Relaxed structures from a DFT study of interstitial H in amorphous In-Zn oxide (In:Zn = 1:1)

They can include metastable forms and reference structures, such as a clean host or a free molecule. Learned potentials proposed many of the starting structures, and made any amorphous part.

A periodic cell (HIn36O90Zn36, charge -1), relaxed in HSE06:
163
Lattice="12.8171 0 0 0 12.8171 0 0 0 12.8171" pbc="T T T"
O 0.152 0.96 0.067
Zn 6.866 7.381 0.141
In 1.972 2.11 0.222
O 1.235 6.024 0.227
In 8.034 2.545 0.257
O 11.16 6.06 0.267
O 12.649 8.952 0.375
O 4.61 10.482 0.512
O 4.002 2.552 0.597
O 7.387 9.195 0.773
Zn 11.283 10.199 0.883
In 6.462 11.574 0.921
O 1.129 11.288 0.974
In 5.364 4.446 1.051
Zn 12.728 7.126 1.054
O 11.183 2.993 1.329
O 2.765 7.974 1.324
In 3.171 11.894 1.254
Zn 2.438 4.95 1.433
In 9.751 4.792 1.495
O 6.444 6.134 1.452
Zn 9.576 12.729 1.512
Zn 1.349 9.407 1.604
H 10.569 2.364 1.731
O 1.194 3.512 1.677
O 11.291 11.919 1.932
In 4.306 9.002 2.048
O 2.351 0.828 2.136
O 6.318 2.796 2.09
O 8.175 11.446 2.128
In 0.34 0.104 2.171
O 5.043 12.519 2.276
O 9.079 7.031 2.397
In 4.454 1.768 2.465
O 3.962 4.755 2.631
In 8.354 9.196 2.576
O 10.508 9.37 2.603
O 2.818 10.309 2.787
O 8.92 1.361 2.883
O 0.167 7.804 2.901
Zn 7.463 6.076 3.071
In 12.705 3.542 3.247
O 11.228 5.103 3.175
O 5.861 9.623 3.167
In 10.962 7.363 3.302
O 8.485 4.43 3.409
O 12.251 1.48 3.564
Zn 7.56 2.714 3.566
In 11.29 10.896 3.815
Zn 8.175 12.569 3.771
Zn 5.187 11.393 3.925
Zn 1.615 7.521 4.14
O 0.419 11.686 4.078
Zn 10.384 1.431 4.195
O 4.17 2.06 4.399
In 4.107 5.632 4.44
O 6.221 6.463 4.546
O 3.726 7.759 4.55
Zn 5.77 8.349 4.648
O 8.209 8.997 4.621
Zn 2.092 10.68 4.562
O 1.965 5.683 4.683
O 9.985 12.33 4.658
In 9.846 4.921 4.908
O 6.776 12.058 4.912
Zn 0.159 0.514 5.204
O 10.437 6.88 5.236
Zn 3.462 0.588 5.31
O 3.779 11.521 5.279
O 0.046 3.573 5.381
O 7.029 2.105 5.47
O 10.155 2.898 5.481
O 1.422 9.034 5.544
O 11.147 9.904 5.611
Zn 7.386 10.406 5.705
Zn 5.203 2.739 5.841
O 1.764 0.913 6.012
O 4.891 4.617 6.216
O 5.733 9.486 6.209
In 9.493 8.473 6.26
O 8.332 4.849 6.429
In 1.133 4.983 6.44
Zn 6.985 0.298 6.587
In 6.673 6.005 6.569
In 3.176 8.168 6.589
In 10.263 11.938 6.727
O 11.801 0.568 6.799
In 8.456 2.83 6.835
In 12.632 9.372 6.924
In 11.725 2.746 7.009
O 8.804 10.462 7.043
Zn 4.689 11.059 7.04
O 4.308 1.519 7.199
O 8.844 0.648 7.293
O 4.961 6.97 7.43
O 7.854 7.622 7.406
O 2.241 6.502 7.479
O 11.016 8.18 7.75
In 2.262 1.671 7.8
O 12.319 4.862 7.83
O 3.451 9.78 7.805
O 2.241 3.812 7.942
Zn 5.989 8.634 7.873
O 6.245 11.862 7.886
In 3.921 5.155 8.105
O 11.618 11.026 8.212
O 10.079 3.021 8.329
O 0.252 2.063 8.579
O 7.207 2.481 8.584
O 0.88 8.764 8.551
Zn 7.838 10.996 8.698
Zn 5.316 1.895 8.757
In 11.729 6.645 8.933
O 1.983 12.749 9.008
In 12.626 12.748 9.02
In 9.116 1.422 9.32
Zn 10.76 9.583 9.287
Zn 1.846 7.147 9.404
In 2.158 10.209 9.416
O 4.799 3.741 9.496
O 6.803 5.838 9.544
In 8.215 7.395 9.486
In 0.681 3.848 9.58
O 6.172 8.641 9.74
O 8.842 9.518 9.684
O 9.921 6.035 9.826
Zn 10.118 4.131 9.982
O 3.513 6.139 10.027
O 8.426 12.429 10.034
In 6.899 3.902 10.15
O 0.462 5.896 10.159
Zn 5.3 6.908 10.211
O 11.075 0.688 10.302
O 5.127 0.922 10.422
O 3.8 10.92 10.375
Zn 3.41 12.791 10.434
O 11.443 8.219 10.544
O 0.472 11.032 10.552
O 8.757 2.969 10.836
O 2.079 8.476 10.943
Zn 6.713 12.716 10.872
O 11.787 3.713 11.044
Zn 3.566 4.256 10.988
O 1.938 3.215 11.164
Zn 0.199 9.095 11.285
In 5.072 9.719 11.315
Zn 9.918 12.315 11.362
O 8.395 7.522 11.648
Zn 10.3 7.014 11.655
O 6.749 10.931 11.659
In 8.413 9.64 11.76
Zn 12.679 5.186 12.009
O 5.052 7.769 12.048
Zn 0.953 12.118 12.032
In 11.365 2.011 12.142
O 6.321 3.518 12.112
O 2.747 0.211 12.233
Zn 5.222 1.806 12.162
In 2.976 7.085 12.248
O 10.065 10.7 12.302
O 9.641 0.984 12.733
O 3.791 5.192 12.674
O 6.781 0.698 12.752
